Relaxed structures: P6/mmm TaB2(0001) on P63mc AlN(0001)B

4 cells of TaB2(0001) on 4 of AlN(0001)B, with [2-1-10] along [11-20]; the film is strained by +0.6% and +0.6% in the plane and −0.3% along its normal. The learned potential PET-MAD placed the film on the substrate, for up to three pairs of terminations. DFT then relaxed up to 6 Å on each side of the interface, with the rest of the substrate held and the rest of the film rigid, and the same atoms of each slab alone.

The interface (36 Al, 32 B, 36 N and 16 Ta atoms), relaxed in r2SCAN+rVV10:
120
Lattice="6.2031 0 0 3.1016 5.3721 0 0 0 50.4" pbc="T T F"
N 3.1 5.369 7.677
Al 1.361 0.788 8.761
Al 4.839 0.787 8.759
Al 3.099 3.798 8.761
N 3.099 1.789 9.124
Al 6.2 3.582 9.386
N 6.2 1.818 9.593
N 4.672 4.463 9.596
N 7.728 4.463 9.595
Al 3.1 1.791 11.236
Al 6.202 1.767 11.46
Al 4.63 4.489 11.462
Al 7.775 4.49 11.461
N 1.576 0.911 11.985
N 4.624 0.911 11.985
N 3.1 3.551 11.986
N 6.202 3.581 12.003
Al 1.551 0.895 13.888
Al 4.652 0.895 13.888
Al 3.102 3.581 13.888
Al 6.203 3.581 13.888
N 3.102 1.791 14.477
N 6.203 1.791 14.477
N 4.652 4.477 14.477
N 7.754 4.477 14.477
Al 3.102 1.791 16.374
Al 6.203 1.791 16.374
Al 4.652 4.477 16.374
Al 7.754 4.477 16.374
N 1.551 0.895 16.963
N 4.652 0.895 16.963
N 3.102 3.581 16.963
N 6.203 3.581 16.963
Al 1.551 0.895 18.86
Al 4.652 0.895 18.86
Al 3.102 3.581 18.86
Al 6.203 3.581 18.86
N 3.102 1.791 19.448
N 6.203 1.791 19.448
N 4.652 4.477 19.448
N 7.754 4.477 19.448
Al 3.102 1.791 21.346
Al 6.203 1.791 21.346
Al 4.652 4.477 21.346
Al 7.754 4.477 21.346
N 1.551 0.895 21.934
N 4.652 0.895 21.934
N 3.102 3.581 21.934
N 6.203 3.581 21.934
Al 1.551 0.895 23.832
Al 4.652 0.895 23.832
Al 3.102 3.581 23.832
Al 6.203 3.581 23.832
N 3.107 1.794 24.424
N 6.198 1.794 24.423
N 4.652 4.471 24.423
N 7.754 4.477 24.411
Al 3.107 1.793 26.327
Al 6.198 1.793 26.326
Al 4.652 4.471 26.326
Al 7.755 4.477 26.299
N 1.551 0.895 26.844
N 4.653 0.873 26.921
N 3.083 3.592 26.921
N 6.223 3.592 26.92
Al 1.551 0.895 28.708
Al 4.651 0.853 28.846
Al 3.065 3.601 28.846
Al 6.241 3.603 28.845
N 3.086 1.781 29.236
N 6.217 1.783 29.236
N 4.653 4.492 29.236
Ta 3.099 1.789 31.31
Ta 6.206 1.786 31.301
Ta 4.65 4.481 31.301
Ta 7.755 4.477 31.322
B 0.004 0.002 32.876
B 3.1 0.001 32.875
B 1.55 0.894 32.901
B 4.652 0.896 32.883
B 1.551 2.684 32.875
B 4.654 2.686 32.889
B 3.102 3.579 32.883
B 6.198 3.578 32.88
Ta 3.1 1.789 34.575
Ta 6.205 1.79 34.574
Ta 4.653 4.478 34.574
Ta 7.753 4.476 34.561
B 1.551 0.895 36.192
B 4.652 0.895 36.192
B 1.551 2.685 36.192
B 4.652 2.685 36.192
B 3.102 3.581 36.192
B 6.203 3.581 36.192
B 3.102 5.371 36.192
B 6.203 5.371 36.192
Ta 3.102 1.79 37.842
Ta 6.203 1.79 37.842
Ta 4.652 4.476 37.842
Ta 7.754 4.476 37.842
B 1.551 0.894 39.475
B 4.652 0.894 39.475
B 1.55 2.685 39.475
B 4.652 2.685 39.475
B 3.102 3.58 39.475
B 6.203 3.58 39.475
B 3.101 5.371 39.475
B 6.203 5.371 39.475
Ta 3.102 1.788 41.102
Ta 6.204 1.788 41.102
Ta 4.653 4.474 41.102
Ta 7.754 4.474 41.102
B 1.553 0.893 42.721
B 4.655 0.893 42.721
B 1.552 2.683 42.721
B 4.654 2.683 42.721
B 3.104 3.579 42.721
B 6.206 3.579 42.721
B 3.103 5.369 42.721
B 6.204 5.369 42.721

The slab of P63mc AlN(0001)B alone (36 Al and 36 N atoms), relaxed in r2SCAN+rVV10:
72
Lattice="6.2031 0 0 3.1016 5.3721 0 0 0 35.84" pbc="T T F"
N 3.1 5.369 7.113
Al 1.361 0.788 8.197
Al 4.839 0.787 8.196
Al 3.099 3.798 8.197
N 3.099 1.789 8.561
Al 6.2 3.582 8.823
N 6.2 1.818 9.03
N 4.672 4.463 9.032
N 7.728 4.463 9.031
Al 3.1 1.791 10.672
Al 6.202 1.767 10.896
Al 4.63 4.489 10.898
Al 7.775 4.49 10.898
N 1.576 0.911 11.421
N 4.624 0.911 11.422
N 3.1 3.551 11.422
N 6.202 3.581 11.439
Al 1.551 0.895 13.325
Al 4.652 0.895 13.325
Al 3.102 3.581 13.325
Al 6.203 3.581 13.325
N 3.102 1.791 13.913
N 6.203 1.791 13.913
N 4.652 4.477 13.913
N 7.754 4.477 13.913
Al 3.102 1.791 15.81
Al 6.203 1.791 15.81
Al 4.652 4.477 15.81
Al 7.754 4.477 15.81
N 1.551 0.895 16.399
N 4.652 0.895 16.399
N 3.102 3.581 16.399
N 6.203 3.581 16.399
Al 1.551 0.895 18.296
Al 4.652 0.895 18.296
Al 3.102 3.581 18.296
Al 6.203 3.581 18.296
N 3.102 1.791 18.885
N 6.203 1.791 18.885
N 4.652 4.477 18.885
N 7.754 4.477 18.885
Al 3.102 1.791 20.782
Al 6.203 1.791 20.782
Al 4.652 4.477 20.782
Al 7.754 4.477 20.782
N 1.551 0.895 21.371
N 4.652 0.895 21.371
N 3.102 3.581 21.371
N 6.203 3.581 21.371
Al 1.551 0.895 23.268
Al 4.652 0.895 23.268
Al 3.102 3.581 23.268
Al 6.203 3.581 23.268
N 7.754 4.477 23.843
N 3.106 1.793 23.855
N 6.199 1.793 23.855
N 4.652 4.472 23.855
Al 7.754 4.477 25.728
Al 3.077 1.777 25.764
Al 6.227 1.777 25.764
Al 4.652 4.505 25.764
N 1.551 0.895 26.295
N 4.652 0.871 26.329
N 3.08 3.594 26.329
N 6.225 3.594 26.329
Al 4.652 1.122 28.201
Al 3.297 3.469 28.201
Al 6.007 3.469 28.201
Al 1.55 0.895 28.264
N 3.082 1.78 28.708
N 6.222 1.78 28.707
N 4.652 4.499 28.707

The strained slab of P6/mmm TaB2(0001) alone (32 B and 16 Ta atoms), relaxed in r2SCAN+rVV10:
48
Lattice="6.2031 0 0 3.1016 5.3721 0 0 0 25.6" pbc="T T F"
Ta 3.103 1.789 7.168
Ta 6.205 1.789 7.168
Ta 4.654 4.475 7.168
Ta 7.755 4.475 7.168
B 1.553 0.894 8.657
B 4.654 0.894 8.657
B 1.552 2.684 8.657
B 4.653 2.684 8.657
B 3.104 3.58 8.657
B 6.205 3.58 8.657
B 3.103 5.37 8.657
B 6.204 5.37 8.657
Ta 3.103 1.789 10.319
Ta 6.205 1.789 10.319
Ta 4.654 4.475 10.319
Ta 7.755 4.475 10.319
B 1.552 0.893 11.966
B 4.654 0.893 11.966
B 1.552 2.684 11.966
B 4.654 2.684 11.966
B 3.103 3.579 11.966
B 6.205 3.579 11.966
B 3.103 5.37 11.966
B 6.205 5.37 11.966
Ta 3.103 1.789 13.617
Ta 6.205 1.789 13.617
Ta 4.654 4.475 13.617
Ta 7.755 4.475 13.617
B 1.552 0.893 15.25
B 4.654 0.893 15.25
B 1.552 2.684 15.25
B 4.653 2.684 15.25
B 3.103 3.579 15.25
B 6.205 3.579 15.25
B 3.102 5.37 15.25
B 6.204 5.37 15.25
Ta 3.103 1.786 16.877
Ta 6.205 1.786 16.877
Ta 4.654 4.472 16.877
Ta 7.756 4.472 16.877
B 1.555 0.892 18.496
B 4.656 0.892 18.496
B 1.553 2.682 18.496
B 4.655 2.682 18.496
B 3.105 3.578 18.496
B 6.207 3.578 18.496
B 3.104 5.367 18.496
B 6.206 5.367 18.496
